Relaxed structures: P21/c NdS2(010) on Pm-3m BaSnO3(100)

1 cell of NdS2(010) on 4 of BaSnO3(100), with [100] along [010]; the film is strained by +2.6% and +1.8% in the plane and −1.8% along its normal. The learned potential PET-MAD placed the film on the substrate, for up to three pairs of terminations. DFT then relaxed up to 6 Å on each side of the interface, with the rest of the substrate held and the rest of the film rigid, and the same atoms of each slab alone.

The interface (20 Ba, 22 Nd, 60 O, 44 S and 20 Sn atoms), relaxed in r2SCAN+rVV10:
166
Lattice="8.2465 0 0 0 8.2465 0 0 0 56" pbc="T T F"
O 2.059 2.06 6.658
O 6.182 2.06 6.658
O 2.059 6.183 6.658
O 6.182 6.183 6.658
Ba 0.001 4.122 6.782
Ba 4.125 4.122 6.782
Ba 0.001 8.245 6.782
Ba 4.125 8.245 6.782
O 0 2.06 8.718
Sn 2.061 2.059 8.697
O 4.123 2.06 8.718
Sn 6.184 2.059 8.697
O 2.062 4.122 8.719
O 6.185 4.122 8.719
O 0 6.183 8.718
Sn 2.061 6.183 8.697
O 4.123 6.183 8.718
Sn 6.184 6.183 8.697
O 2.062 8.245 8.719
O 6.185 8.245 8.719
O 2.061 2.062 10.768
O 6.184 2.062 10.768
Ba 4.121 4.12 10.797
Ba 8.244 4.12 10.797
O 2.061 6.185 10.768
O 6.184 6.185 10.768
Ba 4.121 8.244 10.797
Ba 8.244 8.244 10.797
O 2.062 0 12.831
O 6.185 0 12.831
O 0 2.062 12.831
Sn 2.062 2.062 12.831
O 4.123 2.062 12.831
Sn 6.185 2.062 12.831
O 2.062 4.123 12.831
O 6.185 4.123 12.831
O 0 6.185 12.831
Sn 2.062 6.185 12.831
O 4.123 6.185 12.831
Sn 6.185 6.185 12.831
Ba 0 0 14.893
Ba 4.123 0 14.893
O 2.062 2.062 14.893
O 6.185 2.062 14.893
Ba 0 4.123 14.893
Ba 4.123 4.123 14.893
O 2.062 6.185 14.893
O 6.185 6.185 14.893
O 2.062 0 16.954
O 6.185 0 16.954
O 0 2.062 16.954
Sn 2.062 2.062 16.954
O 4.123 2.062 16.954
Sn 6.185 2.062 16.954
O 2.062 4.123 16.954
O 6.185 4.123 16.954
O 0 6.185 16.954
Sn 2.062 6.185 16.954
O 4.123 6.185 16.954
Sn 6.185 6.185 16.954
Ba 0 0 19.016
Ba 4.123 0 19.016
O 2.062 2.062 19.016
O 6.185 2.062 19.016
Ba 0 4.123 19.016
Ba 4.123 4.123 19.016
O 2.062 6.185 19.016
O 6.185 6.185 19.016
O 4.125 2.058 21.032
O 2.047 4.117 21.03
O 6.188 0.004 21.059
O 0.005 2.054 21.121
Sn 2.069 2.063 21.083
Sn 6.184 2.062 21.081
O 6.196 4.126 21.079
O 0 6.189 21.076
Sn 2.065 6.173 21.075
O 4.12 6.188 21.064
Sn 6.179 6.191 21.06
O 2.062 8.241 21.124
O 6.076 2.08 23.15
Ba 4.132 4.093 23.107
Ba 8.233 4.122 23.137
O 2.093 6.03 23.145
O 6.136 6.204 23.114
Ba 8.239 8.235 23.106
Ba 4.133 0.054 23.158
O 2.211 2.149 23.155
O 0.018 2.071 24.757
O 2.082 8.174 24.918
Sn 6.19 6.245 25.13
O 6.174 8.225 25.105
Sn 1.992 1.981 25.209
Sn 6.287 2.025 25.233
O 5.972 4.245 25.188
O 8.229 6.121 25.248
Sn 2.019 6.196 25.171
O 4.174 2.193 25.312
O 2.197 4.147 25.443
O 4.094 6.055 25.55
Nd 4.143 4.015 26.875
S 6.788 2.676 27.534
S 1.994 1.341 27.593
S 1.986 3.065 28.801
S 1.694 6.699 29.056
Nd 7.781 4.772 29.159
S 5.051 5.176 29.241
S 5.033 0.731 29.414
Nd 7.896 0.835 29.426
S 1.876 5.269 30.616
Nd 4.314 2.899 30.94
S 7.21 2.906 31.179
Nd 4.232 7.102 31.238
S 7.198 7.028 31.265
S 1.905 1.024 31.501
S 2.008 2.801 32.694
Nd 7.957 4.934 33.011
S 5.005 4.989 33.12
S 5.005 0.867 33.202
Nd 7.955 0.809 33.313
S 1.988 6.873 33.551
S 1.987 5.124 34.754
Nd 4.261 2.947 34.989
S 7.213 2.89 35.104
S 7.211 7.012 35.181
Nd 4.263 7.069 35.298
S 1.986 0.994 35.535
S 1.987 2.744 36.736
Nd 7.957 4.934 36.973
S 5.005 4.989 37.082
S 5.005 0.867 37.164
Nd 7.955 0.809 37.275
S 1.988 6.873 37.513
S 1.987 5.124 38.715
Nd 4.261 2.947 38.951
S 7.213 2.89 39.066
S 7.211 7.012 39.143
Nd 4.263 7.069 39.26
S 1.986 0.994 39.497
S 1.987 2.744 40.698
Nd 7.957 4.934 40.935
S 5.005 4.989 41.044
S 5.005 0.867 41.126
Nd 7.955 0.809 41.237
S 1.988 6.873 41.474
S 1.987 5.124 42.677
Nd 4.261 2.947 42.913
S 7.213 2.89 43.028
S 7.211 7.012 43.105
Nd 4.263 7.069 43.221
S 1.986 0.994 43.459
S 1.999 2.701 44.733
S 4.934 0.853 45.129
Nd 7.966 4.943 45.12
S 4.999 4.958 45.108
Nd 7.915 0.794 45.165
S 2.041 6.825 45.56
Nd 4.102 2.858 47.004
S 7.095 2.909 47.023
S 2.046 5.296 47.011
S 7.205 7.092 47.2
Nd 4.368 7.21 47.219
S 1.934 0.849 47.619
Nd 7.643 1.022 48.901
S 1.915 2.463 48.964
S 4.976 0.909 49.132

The strained slab of P21/c NdS2(010) alone (22 Nd and 44 S atoms), relaxed in r2SCAN+rVV10:
66
Lattice="8.2465 0 0 0 8.2465 0 0 0 35.84" pbc="T T F"
S 7.232 2.79 7.079
S 2.054 1.318 7.217
Nd 4.555 2.704 7.361
S 2.002 2.932 8.58
Nd 7.816 4.717 8.963
S 5.009 4.892 9.002
S 1.837 6.714 9.117
S 5.143 0.815 9.178
Nd 8.123 0.91 9.158
S 1.87 5.149 10.565
Nd 4.285 2.919 10.949
S 7.231 2.868 11.008
Nd 4.21 7.024 10.983
S 7.161 7.025 11.016
S 1.944 0.999 11.36
S 1.978 2.766 12.592
Nd 7.934 4.917 12.825
S 4.983 4.972 12.935
S 4.982 0.85 13.017
Nd 7.932 0.792 13.128
S 1.966 6.856 13.365
S 1.964 5.107 14.568
Nd 4.238 2.93 14.804
S 7.191 2.873 14.919
S 7.189 6.994 14.996
Nd 4.241 7.052 15.112
S 1.963 0.977 15.35
S 1.965 2.727 16.551
Nd 7.934 4.917 16.787
S 4.983 4.972 16.896
S 4.982 0.85 16.979
Nd 7.932 0.792 17.089
S 1.966 6.856 17.327
S 1.964 5.107 18.53
Nd 4.238 2.93 18.766
S 7.191 2.873 18.881
S 7.189 6.994 18.957
Nd 4.241 7.052 19.074
S 1.963 0.977 19.311
S 1.965 2.727 20.513
Nd 7.934 4.917 20.749
S 4.982 0.85 20.941
S 4.983 4.972 20.858
Nd 7.932 0.792 21.051
S 1.966 6.856 21.289
S 1.964 5.107 22.491
Nd 4.238 2.93 22.727
S 7.191 2.873 22.842
S 7.189 6.994 22.919
Nd 4.241 7.052 23.036
S 1.963 0.977 23.273
S 1.977 2.684 24.547
S 4.912 0.835 24.943
S 4.976 4.941 24.923
Nd 7.944 4.926 24.935
Nd 7.892 0.776 24.98
S 2.018 6.808 25.374
Nd 4.079 2.841 26.819
S 7.072 2.892 26.838
S 2.024 5.279 26.825
S 7.182 7.074 27.014
Nd 4.346 7.193 27.033
S 1.912 0.832 27.433
Nd 7.62 1.005 28.716
S 1.892 2.446 28.779
S 4.954 0.892 28.946

The interface (20 Ba, 22 Nd, 60 O, 44 S and 20 Sn atoms), relaxed in r2SCAN+rVV10:
166
Lattice="8.2465 0 0 0 8.2465 0 0 0 56" pbc="T T F"
O 2.059 2.06 6.841
O 6.182 2.06 6.841
O 2.059 6.183 6.841
O 6.182 6.183 6.841
Ba 0.001 4.122 6.965
Ba 4.125 4.122 6.965
Ba 0.001 8.245 6.965
Ba 4.125 8.245 6.965
O 0 2.06 8.901
Sn 2.061 2.059 8.88
O 4.123 2.06 8.901
Sn 6.184 2.059 8.88
O 2.062 4.122 8.901
O 6.185 4.122 8.901
O 0 6.183 8.901
Sn 2.061 6.183 8.88
O 4.123 6.183 8.901
Sn 6.184 6.183 8.88
O 2.062 8.245 8.901
O 6.185 8.245 8.901
O 2.061 2.062 10.951
O 6.184 2.062 10.951
Ba 4.121 4.12 10.98
Ba 8.244 4.12 10.98
O 2.061 6.185 10.951
O 6.184 6.185 10.951
Ba 4.121 8.244 10.98
Ba 8.244 8.244 10.98
O 2.062 0 13.014
O 6.185 0 13.014
O 0 2.062 13.014
Sn 2.062 2.062 13.014
O 4.123 2.062 13.014
Sn 6.185 2.062 13.014
O 2.062 4.123 13.014
O 6.185 4.123 13.014
O 0 6.185 13.014
Sn 2.062 6.185 13.014
O 4.123 6.185 13.014
Sn 6.185 6.185 13.014
Ba 0 0 15.075
Ba 4.123 0 15.075
O 2.062 2.062 15.075
O 6.185 2.062 15.075
Ba 0 4.123 15.075
Ba 4.123 4.123 15.075
O 2.062 6.185 15.075
O 6.185 6.185 15.075
O 2.062 0 17.137
O 6.185 0 17.137
O 0 2.062 17.137
Sn 2.062 2.062 17.137
O 4.123 2.062 17.137
Sn 6.185 2.062 17.137
O 2.062 4.123 17.137
O 6.185 4.123 17.137
O 0 6.185 17.137
Sn 2.062 6.185 17.137
O 4.123 6.185 17.137
Sn 6.185 6.185 17.137
Ba 0 0 19.199
Ba 4.123 0 19.199
O 2.062 2.062 19.199
O 6.185 2.062 19.199
Ba 0 4.123 19.199
Ba 4.123 4.123 19.199
O 2.062 6.185 19.199
O 6.185 6.185 19.199
O 2.062 0.003 21.205
Sn 2.066 2.058 21.248
O 4.126 2.06 21.214
O 6.17 4.119 21.186
O 0.005 6.192 21.172
Sn 2.053 6.184 21.249
O 6.192 0.014 21.319
Sn 6.176 2.077 21.281
O 8.241 2.057 21.333
O 2.069 4.115 21.268
O 4.13 6.188 21.308
Sn 6.204 6.179 21.258
Ba 4.109 0.011 23.226
O 2.168 2.001 23.322
Ba 4.106 4.137 23.295
Ba 8.231 4.115 23.292
O 6.386 6.028 23.298
O 1.924 6.21 23.297
Ba 0.05 8.22 23.324
O 6.056 2.291 23.419
O 6.2 0.059 24.848
O 4.175 6.201 24.851
O 1.825 4.061 25.178
O 2.097 0.01 25.301
Sn 2.195 6.217 25.35
Sn 6.144 6.307 25.324
Sn 2.06 2.021 25.359
Sn 6.149 1.991 25.492
O 0.011 2.235 25.585
O 0.045 6.149 25.553
O 6.34 4.159 25.716
O 4 2.165 26.081
Nd 0.077 4.325 27.052
S 2.999 5.142 27.449
S 5.588 7.297 27.617
S 6.366 0.947 27.901
Nd 3.941 2.726 28.611
S 1.148 2.644 28.993
S 0.756 6.734 29.204
S 6.147 4.434 29.255
Nd 3.584 6.745 29.506
S 6.134 2.789 30.628
Nd 0.225 0.686 30.785
S 3.128 0.761 30.966
S 3.123 4.728 31.191
Nd 0.152 4.808 31.159
S 6.089 7.116 31.302
S 6.175 0.555 32.608
Nd 3.913 2.679 32.882
S 0.963 2.734 32.992
S 0.962 6.859 33.074
Nd 3.911 6.801 33.184
S 6.192 4.618 33.422
S 6.19 2.869 34.625
Nd 0.218 0.692 34.861
S 3.17 0.635 34.976
S 3.168 4.756 35.053
Nd 0.221 4.814 35.169
S 6.189 6.986 35.406
S 6.191 0.489 36.608
Nd 3.913 2.679 36.844
S 0.963 2.734 36.953
S 0.962 6.859 37.036
Nd 3.911 6.801 37.146
S 6.192 4.618 37.384
S 6.19 2.869 38.587
Nd 0.218 0.692 38.822
S 3.17 0.635 38.937
S 3.168 4.756 39.014
Nd 0.221 4.814 39.131
S 6.189 6.986 39.368
S 6.191 0.489 40.569
Nd 3.913 2.679 40.806
S 0.963 2.734 40.915
S 0.962 6.859 40.997
Nd 3.911 6.801 41.108
S 6.192 4.618 41.346
S 6.19 2.869 42.548
Nd 0.218 0.692 42.784
S 3.17 0.635 42.899
S 3.168 4.756 42.976
Nd 0.221 4.814 43.093
S 6.189 6.986 43.33
S 6.207 0.437 44.603
Nd 3.921 2.655 44.773
S 0.896 2.695 44.912
S 0.988 6.767 45.123
Nd 3.995 6.706 45.274
S 6.214 4.583 45.467
S 3.104 0.651 46.813
S 6.17 2.942 46.835
Nd 0.08 0.71 46.919
S 3.205 4.615 47.048
Nd 0.367 4.673 47.105
S 6.299 6.963 47.697
Nd 3.77 2.428 48.629
S 6.218 0.447 48.857
S 1.061 2.634 48.964

The strained slab of P21/c NdS2(010) alone (22 Nd and 44 S atoms), relaxed in r2SCAN+rVV10:
66
Lattice="8.2465 0 0 0 8.2465 0 0 0 35.84" pbc="T T F"
S 3.07 4.92 7.114
S 6.116 7.062 7.186
Nd 0.36 5.118 7.459
S 6.039 0.569 8.365
Nd 3.72 2.937 8.959
S 0.912 2.95 9.021
Nd 4.059 6.812 9.113
S 6.18 4.601 9.172
S 1.048 6.892 9.24
S 6.13 2.912 10.518
Nd 0.119 0.834 10.698
S 3.1 0.764 10.879
S 3.168 4.84 11.071
Nd 0.155 4.882 11.196
S 6.139 7.056 11.352
S 6.186 0.572 12.562
Nd 3.889 2.723 12.823
S 0.938 2.778 12.932
S 0.937 6.902 13.014
Nd 3.887 6.845 13.125
S 6.168 4.662 13.362
S 6.166 2.913 14.565
Nd 0.194 0.736 14.801
S 3.146 0.679 14.916
S 3.144 4.8 14.993
Nd 0.196 4.858 15.11
S 6.165 7.029 15.347
S 6.167 0.532 16.548
Nd 3.889 2.723 16.784
S 0.938 2.778 16.894
S 0.937 6.902 16.976
Nd 3.887 6.845 17.087
S 6.168 4.662 17.324
S 6.166 2.913 18.527
Nd 0.194 0.736 18.763
S 3.146 0.679 18.878
S 3.144 4.8 18.955
Nd 0.196 4.858 19.071
S 6.165 7.029 19.309
S 6.167 0.532 20.51
Nd 3.889 2.723 20.746
S 0.938 2.778 20.856
S 0.937 6.902 20.938
Nd 3.887 6.845 21.048
S 6.168 4.662 21.286
S 6.166 2.913 22.489
Nd 0.194 0.736 22.725
S 3.146 0.679 22.84
S 3.144 4.8 22.917
Nd 0.196 4.858 23.033
S 6.165 7.029 23.271
S 6.183 0.481 24.543
Nd 3.897 2.699 24.714
S 0.872 2.739 24.852
S 0.963 6.811 25.064
Nd 3.971 6.75 25.215
S 6.19 4.627 25.407
S 3.08 0.695 26.754
S 6.146 2.986 26.775
Nd 0.056 0.753 26.86
Nd 0.343 4.717 27.046
S 3.181 4.659 26.988
S 6.275 7.007 27.637
Nd 3.746 2.472 28.57
S 6.194 0.491 28.797
S 1.037 2.678 28.905

The interface (20 Ba, 22 Nd, 60 O, 44 S and 20 Sn atoms), relaxed in r2SCAN+rVV10:
166
Lattice="8.2465 0 0 0 8.2465 0 0 0 56" pbc="T T F"
Sn 2.06 2.06 6.522
O 4.122 2.059 6.503
Sn 6.183 2.06 6.522
O 8.245 2.059 6.503
O 2.064 4.122 6.503
O 6.187 4.122 6.503
Sn 2.06 6.184 6.522
O 4.122 6.182 6.503
Sn 6.183 6.184 6.522
O 8.245 6.182 6.503
O 2.064 8.245 6.503
O 6.187 8.245 6.503
O 2.062 2.061 8.548
O 6.185 2.061 8.548
Ba 4.122 4.12 8.494
Ba 8.245 4.12 8.494
O 2.062 6.184 8.548
O 6.185 6.184 8.548
Ba 4.122 8.243 8.494
Ba 8.245 8.243 8.494
O 0.001 2.061 10.604
Sn 2.062 2.06 10.61
O 4.124 2.061 10.604
Sn 6.186 2.06 10.61
O 2.064 4.122 10.605
O 6.187 4.122 10.605
O 0.001 6.184 10.604
Sn 2.062 6.183 10.61
O 4.124 6.184 10.604
Sn 6.186 6.183 10.61
O 2.064 8.245 10.605
O 6.187 8.245 10.605
Ba 0 0 12.664
Ba 4.123 0 12.664
O 2.062 2.062 12.664
O 6.185 2.062 12.664
Ba 0 4.123 12.664
Ba 4.123 4.123 12.664
O 2.062 6.185 12.664
O 6.185 6.185 12.664
O 2.062 0 14.726
O 6.185 0 14.726
O 0 2.062 14.726
Sn 2.062 2.062 14.726
O 4.123 2.062 14.726
Sn 6.185 2.062 14.726
O 2.062 4.123 14.726
O 6.185 4.123 14.726
O 0 6.185 14.726
Sn 2.062 6.185 14.726
O 4.123 6.185 14.726
Sn 6.185 6.185 14.726
Ba 0 0 16.788
Ba 4.123 0 16.788
O 2.062 2.062 16.788
O 6.185 2.062 16.788
Ba 0 4.123 16.788
Ba 4.123 4.123 16.788
O 2.062 6.185 16.788
O 6.185 6.185 16.788
O 2.062 0 18.849
O 6.185 0 18.849
O 0 2.062 18.849
Sn 2.062 2.062 18.849
O 4.123 2.062 18.849
Sn 6.185 2.062 18.849
O 2.062 4.123 18.849
O 6.185 4.123 18.849
O 0 6.185 18.849
Sn 2.062 6.185 18.849
O 4.123 6.185 18.849
Sn 6.185 6.185 18.849
Ba 4.135 0.001 20.885
O 2.081 2.052 20.884
O 6.169 2.06 20.926
Ba 4.139 4.12 20.897
Ba 8.237 4.126 20.892
O 2.022 6.192 20.915
O 6.232 6.181 20.916
Ba 8.236 8.242 20.903
O 2.04 -0.001 22.924
Sn 2.047 2.063 22.928
O 4.128 2.068 22.938
O 8.244 2.072 22.88
O 2.069 4.121 22.894
O 4.163 6.191 22.908
Sn 6.205 2.058 23.013
O 6.175 4.151 23.039
Sn 2.076 6.177 22.969
Sn 6.182 6.179 23.02
O 6.224 8.211 23.032
O 8.216 6.17 23.122
Ba 4.091 0.062 24.834
Ba 4.01 4.031 24.93
Ba 0.052 4.067 24.943
O 2.196 6.159 24.95
Ba 0.164 0.01 25.02
O 2.01 2.095 24.952
O 6.234 2.07 25.02
O 5.997 6.157 25.343
S 0.46 5.96 27.601
Nd 5.958 6.118 27.63
S 3.183 8.199 27.73
S 3.238 1.759 28.812
S 6.473 3.937 29.321
Nd 1.038 3.963 29.431
S 6.562 8.006 29.504
S 3.478 5.668 29.577
Nd 1.256 7.895 29.641
S 3.465 4.005 30.937
Nd 5.68 1.897 31.07
S 0.38 1.824 31.356
S 0.444 5.898 31.492
Nd 5.723 5.966 31.533
S 3.442 8.137 31.739
S 3.495 1.653 32.957
Nd 1.197 3.8 33.224
S 6.492 3.855 33.334
S 6.491 7.98 33.416
Nd 1.195 7.922 33.527
S 3.475 5.739 33.764
S 3.474 3.99 34.967
Nd 5.747 1.813 35.203
S 0.453 1.756 35.318
S 0.451 5.877 35.395
Nd 5.75 5.935 35.511
S 3.472 8.106 35.749
S 3.474 1.61 36.95
Nd 1.197 3.8 37.186
S 6.492 3.855 37.295
S 6.491 7.98 37.378
Nd 1.195 7.922 37.488
S 3.475 5.739 37.726
S 3.474 3.99 38.929
Nd 5.747 1.813 39.164
S 0.453 1.756 39.28
S 0.451 5.877 39.357
Nd 5.75 5.935 39.473
S 3.472 8.106 39.711
S 3.474 1.61 40.912
Nd 1.197 3.8 41.148
S 6.492 3.855 41.257
S 6.491 7.98 41.34
Nd 1.195 7.922 41.45
S 3.475 5.739 41.688
S 3.474 3.99 42.89
Nd 5.747 1.813 43.126
S 0.453 1.756 43.241
S 0.451 5.877 43.318
Nd 5.75 5.935 43.435
S 3.472 8.106 43.672
S 3.491 1.558 44.945
Nd 1.204 3.776 45.115
S 6.426 3.816 45.254
S 6.517 7.888 45.465
Nd 1.278 7.827 45.616
S 3.498 5.704 45.809
S 0.388 1.772 47.156
S 3.454 4.063 47.177
Nd 5.609 1.83 47.261
S 0.489 5.736 47.39
Nd 5.897 5.794 47.448
S 3.583 8.084 48.039
Nd 1.054 3.549 48.972
S 3.501 1.568 49.199
S 6.591 3.755 49.306
